Relaxed structures from a DFT study of InMe3 adsorbed on amorphous Si2N2O with 1.7 NH2, 3.4 OH and 3.4 NH per nm²

They can include metastable forms and reference structures, such as a clean host or a free molecule. Learned potentials proposed many of the starting structures, and made any amorphous part.

A slab (C3H33InN38O18Si35), relaxed in r2SCAN+rVV10 with the first 43 atoms held:
128
Lattice="10.922 0 0 0.0679 10.7905 0 0 0 33" pbc="T T F"
H 0.708 9.594 5
H 10.115 7.177 5.79
N 0.896 10.101 5.853
H 7.609 5.787 5.981
H 4.85 7.588 6.139
H 3.106 3.447 6.18
H 0.412 4.178 6.151
H 6.426 8.573 6.28
H 3.903 5.499 6.486
H 7.761 3.693 6.649
O 9.733 1.228 6.785
H 4.053 0.94 6.923
N 7.094 8.241 6.956
Si 10.594 10.637 6.956
N 2.712 3.195 7.079
Si 4.576 6.609 7.206
Si 7.427 6.565 7.23
Si 10.137 7.73 7.165
N 9.49 9.339 7.226
N 7.232 0.273 7.261
Si 1.631 9.395 7.302
H 3.095 9.39 7.338
N 7.762 3.068 7.436
Si 1.142 3.917 7.402
H 6.286 0.528 7.525
Si 8.35 1.5 7.583
N 0.922 7.84 7.628
Si 3.59 1.934 7.909
Si 7.85 9.495 7.861
N 6.018 6.035 8.082
N 8.939 6.819 8.06
N 0.775 10.541 8.269
N 3.588 7.161 8.469
O 0.424 2.97 8.571
N 1.164 5.246 8.554
Si 1.85 6.815 8.665
O 4.874 2.335 8.835
O 2.588 1.441 9.069
Si 8.107 3.356 9.133
N 8.503 1.684 9.304
N 9.365 4.446 9.44
Si 9.002 6.091 9.548
Si 0.161 4.258 9.594
Si 1.451 0.445 9.61
N 7.652 9.661 9.621
Si 6.158 5.466 9.726
N 6.687 3.83 9.954
Si 3.832 7.188 10.187
Si 7.767 0.541 10.265
Si 5.565 2.568 10.292
O 10.331 6.615 10.294
N 2.099 7.264 10.345
O 2.439 10.038 10.273
N 7.522 6.312 10.371
O 4.799 5.906 10.499
N 0.423 1.042 10.89
N 6.272 1.118 10.989
O 4.386 8.392 11.134
Si 1.791 8.786 11.067
N 0.121 9.116 11.093
O 4.593 3.386 11.282
N 0.421 4.023 11.321
Si 7.957 9.215 11.338
Si 10.416 7.642 11.56
N 8.792 10.733 11.552
Si 10.461 10.625 11.708
Si 0.833 2.419 11.868
Si 7.997 6.406 12.006
N 8.815 7.91 11.984
N 2.457 2.235 12.3
Si 5.931 0.194 12.484
N 6.643 9.336 12.46
Si 3.674 3.389 12.584
Si 3.965 8.997 12.648
Si 10.751 5.073 12.705
N 8.983 5.156 12.745
N 0.363 6.741 12.702
N 2.295 8.69 12.716
N 4.314 10.695 12.755
O 3.16 4.832 13.093
N 6.827 6.416 13.221
O 10.909 2.16 13.264
O 10.712 10.496 13.341
Si 3.25 1.147 13.404
O 6.594 1.024 13.74
Si 6.392 8.04 13.667
Si 1.365 7.681 13.779
N 4.368 2.445 13.859
O 6.757 3.754 13.925
N 4.742 8.192 13.921
Si 7.708 5.064 13.956
N 0.599 4.581 14.161
Si 0.344 0.906 14.259
Si 5.996 2.388 14.416
H 4.186 7.479 14.391
N 2.031 0.71 14.506
H 0.328 3.691 14.549
Si 2.244 5.02 14.463
H 10.809 9.139 14.494
N 2.345 6.688 14.784
O 0.473 8.476 14.889
O 7.234 8.279 15.083
H 2.275 0.114 15.291
H 7.744 7.482 15.341
H 3.316 3.367 15.45
N 8.305 5.464 15.508
H 9.314 5.525 15.588
H 4.63 10.571 15.648
O 10.614 1.054 15.715
O 2.831 4.165 15.712
H 2.2 6.925 15.76
H 8.075 0.087 15.982
H 9.734 0.728 15.956
N 6.224 2.289 16.095
H 7.922 5.013 16.328
H 6.185 1.383 16.539
H 3.765 9.345 16.588
C 4.542 10.111 16.634
H 5.819 2.99 16.698
C 8.226 10.481 17
In 6.465 9.192 17.134
H 9.115 9.855 17.084
H 4.177 0.084 17.357
H 5.927 6.539 17.508
H 8.22 0.515 17.71
C 6.496 7.25 18.112
H 7.515 6.878 18.23
H 6.031 7.294 19.098

A slab (C3H33InN38O18Si35), relaxed in r2SCAN+rVV10 with the first 43 atoms held:
128
Lattice="10.922 0 0 0.0679 10.7905 0 0 0 33" pbc="T T F"
H 0.708 9.594 5
H 10.115 7.177 5.79
N 0.896 10.101 5.853
H 7.609 5.787 5.981
H 4.85 7.588 6.139
H 3.106 3.447 6.18
H 0.412 4.178 6.151
H 6.426 8.573 6.28
H 3.903 5.499 6.486
H 7.761 3.693 6.649
O 9.733 1.228 6.785
H 4.053 0.94 6.923
N 7.094 8.241 6.956
Si 10.594 10.637 6.956
N 2.712 3.195 7.079
Si 4.576 6.609 7.206
Si 7.427 6.565 7.23
Si 10.137 7.73 7.165
N 9.49 9.339 7.226
N 7.232 0.273 7.261
Si 1.631 9.395 7.302
H 3.095 9.39 7.338
N 7.762 3.068 7.436
Si 1.142 3.917 7.402
H 6.286 0.528 7.525
Si 8.35 1.5 7.583
N 0.922 7.84 7.628
Si 3.59 1.934 7.909
Si 7.85 9.495 7.861
N 6.018 6.035 8.082
N 8.939 6.819 8.06
N 0.775 10.541 8.269
N 3.588 7.161 8.469
O 0.424 2.97 8.571
N 1.164 5.246 8.554
Si 1.85 6.815 8.665
O 4.874 2.335 8.835
O 2.588 1.441 9.069
Si 8.107 3.356 9.133
N 8.503 1.684 9.304
N 9.365 4.446 9.44
Si 9.002 6.091 9.548
Si 0.161 4.258 9.594
Si 1.455 0.443 9.608
N 7.653 9.658 9.617
Si 6.159 5.466 9.727
N 6.686 3.829 9.954
Si 3.832 7.185 10.188
Si 7.764 0.538 10.259
Si 5.564 2.566 10.293
O 10.332 6.609 10.296
N 2.1 7.26 10.346
O 2.443 10.036 10.27
N 7.522 6.31 10.379
O 4.798 5.902 10.5
N 0.431 1.045 10.886
N 6.265 1.109 10.973
O 4.381 8.389 11.138
Si 1.795 8.783 11.066
N 0.123 9.111 11.074
O 4.6 3.369 11.303
N 0.424 4.021 11.321
Si 7.958 9.213 11.33
N 8.795 10.731 11.543
Si 10.418 7.642 11.557
Si 10.465 10.62 11.686
Si 0.838 2.419 11.871
Si 8 6.403 12.016
N 8.817 7.91 11.982
N 2.456 2.233 12.333
N 6.636 9.339 12.439
Si 5.923 0.195 12.469
Si 3.684 3.378 12.61
Si 10.752 5.074 12.705
N 0.363 6.743 12.702
N 2.293 8.691 12.718
Si 3.964 8.995 12.654
N 8.984 5.152 12.752
N 4.308 10.696 12.769
O 3.176 4.825 13.113
O 10.898 2.155 13.26
N 6.848 6.433 13.252
O 10.731 10.482 13.312
Si 3.246 1.144 13.44
O 6.605 1.037 13.702
Si 6.405 8.063 13.668
Si 1.365 7.681 13.782
N 4.376 2.437 13.892
N 4.75 8.191 13.923
O 6.77 3.77 13.994
Si 7.73 5.082 13.992
Si 0.33 0.893 14.243
N 0.601 4.58 14.159
Si 6.018 2.378 14.428
H 4.206 7.465 14.387
N 2.01 0.715 14.54
H 0.344 3.679 14.53
Si 2.245 5.019 14.473
H 10.803 9.132 14.506
N 2.345 6.688 14.783
O 0.474 8.474 14.895
O 7.245 8.394 15.069
H 2.251 0.112 15.321
H 7.882 7.691 15.291
H 3.349 3.397 15.483
N 8.388 5.486 15.512
H 9.398 5.466 15.584
H 9.542 0.911 15.688
O 10.501 0.986 15.669
O 2.799 4.157 15.729
H 4.688 10.499 15.664
H 2.233 6.934 15.761
N 6.301 2.194 16.093
H 5.475 6.091 16.16
H 7.958 5.167 16.367
H 3.508 9.433 16.435
H 6.051 1.32 16.535
C 4.42 10.01 16.604
H 6.111 2.966 16.717
In 6.029 8.622 17.143
C 5.502 6.493 17.179
H 4.225 10.768 17.364
H 4.514 6.325 17.614
H 6.224 5.918 17.763
H 8.675 8.784 17.869
H 7.984 10.41 17.914
C 7.798 9.364 18.162
H 7.693 9.289 19.246

A slab (C3H33InN38O18Si35), relaxed in r2SCAN+rVV10 with the first 43 atoms held:
128
Lattice="10.922 0 0 0.0679 10.7905 0 0 0 33" pbc="T T F"
H 0.708 9.594 5
H 10.115 7.177 5.79
N 0.896 10.101 5.853
H 7.609 5.787 5.981
H 4.85 7.588 6.139
H 3.106 3.447 6.18
H 0.412 4.178 6.151
H 6.426 8.573 6.28
H 3.903 5.499 6.486
H 7.761 3.693 6.649
O 9.733 1.228 6.785
H 4.053 0.94 6.923
N 7.094 8.241 6.956
Si 10.594 10.637 6.956
N 2.712 3.195 7.079
Si 4.576 6.609 7.206
Si 7.427 6.565 7.23
Si 10.137 7.73 7.165
N 9.49 9.339 7.226
N 7.232 0.273 7.261
Si 1.631 9.395 7.302
H 3.095 9.39 7.338
N 7.762 3.068 7.436
Si 1.142 3.917 7.402
H 6.286 0.528 7.525
Si 8.35 1.5 7.583
N 0.922 7.84 7.628
Si 3.59 1.934 7.909
Si 7.85 9.495 7.861
N 6.018 6.035 8.082
N 8.939 6.819 8.06
N 0.775 10.541 8.269
N 3.588 7.161 8.469
O 0.424 2.97 8.571
N 1.164 5.246 8.554
Si 1.85 6.815 8.665
O 4.874 2.335 8.835
O 2.588 1.441 9.069
Si 8.107 3.356 9.133
N 8.503 1.684 9.304
N 9.365 4.446 9.44
Si 9.002 6.091 9.548
Si 0.161 4.258 9.594
Si 1.461 0.438 9.607
N 7.653 9.657 9.61
Si 6.163 5.468 9.732
N 6.686 3.829 9.955
Si 3.833 7.174 10.187
Si 7.764 0.537 10.252
Si 5.566 2.565 10.29
O 10.341 6.603 10.286
N 2.103 7.255 10.347
O 2.457 10.036 10.269
N 7.521 6.315 10.399
O 4.796 5.889 10.501
N 0.433 1.039 10.881
N 6.263 1.104 10.962
O 4.388 8.374 11.135
Si 1.814 8.782 11.067
N 0.143 9.108 11.06
O 4.598 3.355 11.307
N 0.432 4.011 11.318
Si 7.963 9.214 11.32
Si 10.436 7.642 11.541
N 8.801 10.731 11.529
Si 10.467 10.61 11.671
Si 0.839 2.407 11.867
Si 8.016 6.434 12.039
N 8.84 7.925 11.967
N 2.455 2.214 12.334
N 6.638 9.334 12.416
Si 5.926 0.178 12.451
Si 3.68 3.36 12.611
N 8.992 5.142 12.713
Si 10.756 5.07 12.687
N 0.367 6.738 12.695
N 2.311 8.675 12.72
Si 3.989 8.966 12.66
N 4.315 10.675 12.765
O 3.172 4.802 13.118
O 10.909 2.135 13.265
O 10.727 10.457 13.296
Si 3.245 1.115 13.427
N 6.945 6.479 13.365
O 6.612 1.022 13.682
Si 6.463 8.136 13.736
O 6.719 3.753 13.809
Si 1.373 7.666 13.778
N 4.365 2.411 13.897
Si 7.733 5.013 13.933
N 4.783 8.181 13.934
N 0.584 4.571 14.148
Si 0.329 0.857 14.229
Si 6.022 2.375 14.363
H 4.269 7.428 14.384
N 2.012 0.664 14.526
H 0.341 3.652 14.485
Si 2.228 4.997 14.472
H 10.763 9.073 14.512
N 2.339 6.663 14.778
O 0.488 8.466 14.895
O 7.358 8.718 14.965
H 2.279 10.749 15.226
H 3.339 3.37 15.457
N 8.399 4.943 15.54
H 9.359 5.281 15.576
H 9.546 0.73 15.65
O 10.485 0.94 15.65
O 2.75 4.096 15.714
H 5.221 5.758 15.667
H 7.543 8.179 15.743
H 2.276 6.92 15.756
H 8.395 3.982 15.882
N 6.407 2.29 16.021
H 6.351 1.394 16.484
H 5.053 7.262 16.58
H 6.127 3.026 16.654
C 5.321 6.206 16.66
H 9.376 7.776 16.804
H 4.59 5.715 17.305
In 7.334 5.959 17.48
C 8.675 7.688 17.639
H 8.145 8.638 17.739
H 8.405 3.569 18.386
H 9.273 7.556 18.543
C 7.664 4.257 18.802
H 6.745 3.695 18.977
H 8.037 4.593 19.77

A slab (C3H33InN38O18Si35), relaxed in r2SCAN+rVV10 with the first 43 atoms held:
128
Lattice="10.922 0 0 0.0679 10.7905 0 0 0 33" pbc="T T F"
H 0.708 9.594 5
H 10.115 7.177 5.79
N 0.896 10.101 5.853
H 7.609 5.787 5.981
H 4.85 7.588 6.139
H 3.106 3.447 6.18
H 0.412 4.178 6.151
H 6.426 8.573 6.28
H 3.903 5.499 6.486
H 7.761 3.693 6.649
O 9.733 1.228 6.785
H 4.053 0.94 6.923
N 7.094 8.241 6.956
Si 10.594 10.637 6.956
N 2.712 3.195 7.079
Si 4.576 6.609 7.206
Si 7.427 6.565 7.23
Si 10.137 7.73 7.165
N 9.49 9.339 7.226
N 7.232 0.273 7.261
Si 1.631 9.395 7.302
H 3.095 9.39 7.338
N 7.762 3.068 7.436
Si 1.142 3.917 7.402
H 6.286 0.528 7.525
Si 8.35 1.5 7.583
N 0.922 7.84 7.628
Si 3.59 1.934 7.909
Si 7.85 9.495 7.861
N 6.018 6.035 8.082
N 8.939 6.819 8.06
N 0.775 10.541 8.269
N 3.588 7.161 8.469
O 0.424 2.97 8.571
N 1.164 5.246 8.554
Si 1.85 6.815 8.665
O 4.874 2.335 8.835
O 2.588 1.441 9.069
Si 8.107 3.356 9.133
N 8.503 1.684 9.304
N 9.365 4.446 9.44
Si 9.002 6.091 9.548
Si 0.161 4.258 9.594
Si 1.455 0.443 9.609
N 7.653 9.658 9.617
Si 6.159 5.465 9.726
N 6.686 3.829 9.954
Si 3.832 7.184 10.189
Si 7.765 0.539 10.259
Si 5.564 2.566 10.292
O 10.332 6.609 10.296
N 2.1 7.259 10.346
O 2.443 10.035 10.271
N 7.522 6.31 10.377
O 4.798 5.901 10.499
N 0.43 1.044 10.888
N 6.265 1.11 10.973
O 4.382 8.387 11.14
Si 1.795 8.783 11.066
N 0.123 9.111 11.075
O 4.598 3.369 11.301
N 0.422 4.02 11.323
Si 7.957 9.214 11.331
N 8.795 10.732 11.543
Si 10.417 7.642 11.557
Si 10.464 10.619 11.688
Si 0.835 2.418 11.873
Si 7.998 6.405 12.013
N 8.816 7.91 11.981
N 2.455 2.234 12.331
N 6.636 9.34 12.441
Si 5.922 0.195 12.469
Si 3.683 3.38 12.608
Si 10.752 5.074 12.707
N 0.362 6.743 12.703
N 2.293 8.69 12.719
Si 3.965 8.995 12.655
N 8.983 5.154 12.754
N 4.307 10.696 12.764
O 3.175 4.827 13.109
N 6.84 6.432 13.243
O 10.899 2.152 13.266
O 10.728 10.479 13.314
Si 3.246 1.144 13.437
O 6.602 1.037 13.704
Si 6.405 8.063 13.667
Si 1.364 7.681 13.782
N 4.374 2.438 13.889
N 4.752 8.197 13.928
O 6.767 3.771 13.989
Si 7.723 5.084 13.985
Si 0.331 0.886 14.246
N 0.602 4.579 14.16
Si 6.015 2.38 14.428
H 4.206 7.476 14.398
N 2.012 0.711 14.536
H 0.345 3.677 14.53
Si 2.246 5.02 14.471
H 10.794 9.124 14.508
N 2.344 6.689 14.786
O 0.472 8.472 14.897
O 7.268 8.375 15.058
H 2.255 0.108 15.316
H 7.848 7.625 15.297
H 3.342 3.39 15.476
N 8.362 5.506 15.511
H 9.372 5.487 15.592
H 4.69 10.557 15.592
H 9.569 0.84 15.738
O 10.519 0.972 15.68
O 2.813 4.164 15.726
H 2.212 6.929 15.763
N 6.297 2.207 16.093
H 7.93 5.18 16.363
H 6.058 1.333 16.539
H 3.645 9.43 16.462
C 4.496 10.107 16.568
H 6.114 2.98 16.716
H 5.563 6.313 16.651
In 6.248 8.928 17.165
H 4.17 0.102 17.282
H 8.925 9.446 17.439
H 7.988 0.195 17.569
C 5.838 6.82 17.582
C 8.045 9.935 17.864
H 6.701 6.316 18.02
H 4.998 6.71 18.271
H 8.132 9.892 18.951

A slab (C3H33InN38O18Si35), relaxed in r2SCAN+rVV10 with the first 43 atoms held:
128
Lattice="10.922 0 0 0.0679 10.7905 0 0 0 33" pbc="T T F"
H 0.708 9.594 5
H 10.115 7.177 5.79
N 0.896 10.101 5.853
H 7.609 5.787 5.981
H 4.85 7.588 6.139
H 3.106 3.447 6.18
H 0.412 4.178 6.151
H 6.426 8.573 6.28
H 3.903 5.499 6.486
H 7.761 3.693 6.649
O 9.733 1.228 6.785
H 4.053 0.94 6.923
N 7.094 8.241 6.956
Si 10.594 10.637 6.956
N 2.712 3.195 7.079
Si 4.576 6.609 7.206
Si 7.427 6.565 7.23
Si 10.137 7.73 7.165
N 9.49 9.339 7.226
N 7.232 0.273 7.261
Si 1.631 9.395 7.302
H 3.095 9.39 7.338
N 7.762 3.068 7.436
Si 1.142 3.917 7.402
H 6.286 0.528 7.525
Si 8.35 1.5 7.583
N 0.922 7.84 7.628
Si 3.59 1.934 7.909
Si 7.85 9.495 7.861
N 6.018 6.035 8.082
N 8.939 6.819 8.06
N 0.775 10.541 8.269
N 3.588 7.161 8.469
O 0.424 2.97 8.571
N 1.164 5.246 8.554
Si 1.85 6.815 8.665
O 4.874 2.335 8.835
O 2.588 1.441 9.069
Si 8.107 3.356 9.133
N 8.503 1.684 9.304
N 9.365 4.446 9.44
Si 9.002 6.091 9.548
Si 0.161 4.258 9.594
Si 1.459 0.438 9.61
N 7.644 9.664 9.614
Si 6.158 5.461 9.722
N 6.685 3.827 9.955
Si 3.833 7.175 10.196
Si 7.76 0.544 10.26
Si 5.56 2.569 10.295
O 10.336 6.612 10.284
N 2.105 7.263 10.348
O 2.453 10.036 10.283
N 7.517 6.313 10.366
O 4.794 5.887 10.493
N 0.426 1.039 10.881
N 6.263 1.116 10.987
Si 1.805 8.781 11.081
N 0.134 9.108 11.081
O 4.392 8.342 11.198
O 4.582 3.369 11.292
N 0.415 4.013 11.32
Si 7.956 9.22 11.324
Si 10.417 7.639 11.549
N 8.796 10.734 11.537
Si 10.464 10.616 11.683
Si 0.826 2.41 11.868
Si 7.987 6.413 12.002
N 8.813 7.913 11.963
N 2.445 2.216 12.321
N 6.637 9.353 12.435
Si 5.927 0.201 12.486
Si 3.665 3.371 12.598
Si 10.733 5.069 12.696
N 8.968 5.161 12.731
N 0.362 6.73 12.684
N 2.303 8.678 12.739
Si 3.975 8.987 12.697
N 4.314 10.684 12.8
O 3.147 4.812 13.104
N 6.818 6.437 13.224
O 10.893 2.144 13.26
O 10.724 10.472 13.308
Si 3.233 1.137 13.437
O 6.595 1.04 13.734
Si 6.476 8.085 13.677
Si 1.346 7.662 13.78
N 4.353 2.432 13.88
O 6.716 3.773 13.867
Si 7.695 5.065 13.95
N 4.786 8.225 14.027
Si 0.321 0.879 14.241
N 0.57 4.574 14.152
H 4.311 7.351 14.269
Si 5.995 2.405 14.406
N 2.004 0.694 14.535
H 0.298 3.682 14.536
Si 2.214 5.001 14.467
H 10.721 9.076 14.476
N 2.328 6.669 14.772
O 0.41 8.436 14.867
O 7.436 8.44 14.945
H 2.216 0.048 15.29
H 7.819 7.667 15.387
H 3.325 3.376 15.458
N 8.319 5.354 15.503
H 9.323 5.459 15.575
H 9.543 0.846 15.692
O 10.496 0.969 15.668
O 2.762 4.123 15.714
H 2.281 6.936 15.75
H 5.334 5.988 15.805
N 6.265 2.361 16.078
H 7.949 4.86 16.3
H 1.952 9.1 16.444
H 6.789 10.416 16.404
H 6.198 1.493 16.589
H 5.948 3.135 16.643
In 4.768 8.575 16.688
C 5.193 6.426 16.798
C 2.762 9.326 17.136
H 4.38 5.881 17.279
C 6.322 9.979 17.286
H 2.803 10.406 17.3
H 6.11 6.277 17.374
H 7.105 9.445 17.828
H 5.914 10.753 17.94
H 2.487 8.879 18.096

The free adsorbate (C3H9In), relaxed in r2SCAN+rVV10:
13
C3H9In
In 0.014 -0.019 0.002
C -1.895 0.829 -0.586
H -2.087 1.742 -0.02
H -2.718 0.135 -0.419
H -1.872 1.099 -1.643
C 1.811 1.17 -0.25
H 1.804 1.998 0.462
H 1.845 1.6 -1.251
H 2.713 0.582 -0.086
C 0.098 -2.019 0.835
H -0.438 -2.043 1.787
H -0.395 -2.725 0.166
H 1.122 -2.348 1.004
